Relaxed structures: Im-3m Ta(110) on R-3m Sb2Te2Se(0001)

8 cells of Ta(110) on 4 of Sb2Te2Se(0001), with [3-31] along [10-10]; the film is strained by +2.5% and −2.9% in the plane and +0.4% along its normal. The learned potential PET-MAD placed the film on the substrate, for up to three pairs of terminations. DFT then relaxed up to 6 Å on each side of the interface, with the rest of the substrate held and the rest of the film rigid, and the same atoms of each slab alone.

The interface (Sb24Se12Ta40Te24), relaxed in r2SCAN+rVV10:
100
Lattice="0 7.273 0 -8.3982 0 0 0 0 53.76" pbc="T T F"
Te -6.294 3.635 7.112
Te -2.095 3.635 7.112
Te -8.393 7.272 7.112
Te -4.194 7.272 7.112
Sb -6.295 1.214 8.836
Sb -2.096 1.214 8.836
Sb -8.395 4.85 8.836
Sb -4.195 4.85 8.836
Se -8.392 2.427 10.632
Se -4.193 2.427 10.632
Se -6.293 6.063 10.632
Se -2.094 6.063 10.632
Sb -4.199 0 12.426
Sb 0 0 12.426
Sb -6.299 3.636 12.426
Sb -2.1 3.636 12.426
Te -6.299 1.212 14.16
Te -2.1 1.212 14.16
Te -4.199 4.849 14.16
Te 0 4.849 14.16
Te -4.199 2.424 17.269
Te 0 2.424 17.269
Te -6.299 6.061 17.269
Te -2.1 6.061 17.269
Sb -4.199 0 19.004
Sb 0 0 19.004
Sb -6.299 3.636 19.004
Sb -2.1 3.636 19.004
Se -6.299 1.212 20.785
Se -2.1 1.212 20.785
Se -4.199 4.849 20.785
Se 0 4.849 20.785
Sb -4.199 2.424 22.566
Sb 0 2.424 22.566
Sb -6.299 6.061 22.566
Sb -2.1 6.061 22.566
Te -4.199 0 24.301
Te 0 0 24.301
Te -6.299 3.636 24.301
Te -2.1 3.636 24.301
Te -6.299 1.212 27.41
Te -2.1 1.212 27.41
Te -4.199 4.849 27.41
Te 0 4.849 27.41
Sb -4.199 2.424 29.144
Sb 0 2.424 29.144
Sb -6.299 6.061 29.144
Sb -2.1 6.061 29.144
Se -2.145 3.678 30.829
Se -4.172 0.031 30.855
Se -6.252 3.594 31.069
Se -0.012 7.069 31.07
Sb -4.207 3.977 32.726
Sb -0.783 1.981 32.852
Sb -7.731 5.049 32.857
Sb -3.583 1.168 33.17
Te -6.573 2.901 35.177
Te -0.768 6.99 35.231
Te -1.906 3.321 35.425
Te -5.572 6.606 35.455
Ta -5.328 1.68 37.443
Ta -0.001 2.621 37.437
Ta -2.155 0.851 37.452
Ta -6.297 4.489 37.454
Ta -1.157 5.317 37.468
Ta -7.439 7.16 37.498
Ta -3.341 3.532 37.736
Ta -4.126 6.273 37.712
Ta -0.586 0.392 39.801
Ta -3.727 1.276 39.809
Ta -6.885 2.155 39.794
Ta -1.605 3.078 39.836
Ta -7.925 4.916 39.785
Ta -4.821 4.024 39.91
Ta -2.631 5.796 39.894
Ta -5.835 6.745 39.854
Ta -2.151 0.826 42.179
Ta -5.301 1.735 42.179
Ta -0.052 2.644 42.179
Ta -3.201 3.553 42.179
Ta -6.35 4.462 42.179
Ta -1.101 5.372 42.179
Ta -4.251 6.281 42.179
Ta -7.4 7.19 42.179
Ta -0.576 0.375 44.547
Ta -3.725 1.284 44.547
Ta -6.875 2.193 44.547
Ta -1.626 3.102 44.547
Ta -4.775 4.011 44.547
Ta -7.924 4.92 44.547
Ta -2.675 5.829 44.547
Ta -5.825 6.739 44.547
Ta -2.152 0.83 46.762
Ta -5.301 1.739 46.762
Ta -0.053 2.648 46.762
Ta -3.202 3.557 46.762
Ta -6.351 4.466 46.762
Ta -1.102 5.375 46.762
Ta -4.252 6.285 46.762
Ta -7.401 7.194 46.762

The strained slab of Im-3m Ta(110) alone (Ta40), relaxed in r2SCAN+rVV10:
40
Lattice="0 7.273 0 -8.3982 0 0 0 0 22.4" pbc="T T F"
Ta -2.119 0.863 6.615
Ta -5.268 1.772 6.615
Ta -0.019 2.681 6.613
Ta -3.168 3.591 6.614
Ta -6.318 4.5 6.615
Ta -1.069 5.408 6.614
Ta -4.218 6.317 6.614
Ta -7.367 7.228 6.613
Ta -0.544 0.409 8.863
Ta -3.694 1.318 8.863
Ta -6.843 2.227 8.862
Ta -1.594 3.136 8.862
Ta -4.744 4.045 8.863
Ta -7.893 4.954 8.863
Ta -2.644 5.863 8.863
Ta -5.793 6.773 8.862
Ta -2.119 0.864 11.202
Ta -5.269 1.773 11.202
Ta -0.02 2.682 11.202
Ta -3.169 3.591 11.202
Ta -6.318 4.5 11.202
Ta -1.069 5.409 11.202
Ta -4.219 6.318 11.202
Ta -7.368 7.227 11.202
Ta -0.544 0.412 13.569
Ta -3.693 1.321 13.569
Ta -6.843 2.231 13.569
Ta -1.594 3.14 13.569
Ta -4.743 4.049 13.569
Ta -7.892 4.958 13.569
Ta -2.643 5.867 13.569
Ta -5.793 6.776 13.569
Ta -2.12 0.867 15.785
Ta -5.269 1.776 15.785
Ta -0.021 2.686 15.785
Ta -3.17 3.595 15.785
Ta -6.319 4.504 15.785
Ta -1.07 5.413 15.785
Ta -4.22 6.322 15.785
Ta -7.369 7.231 15.785
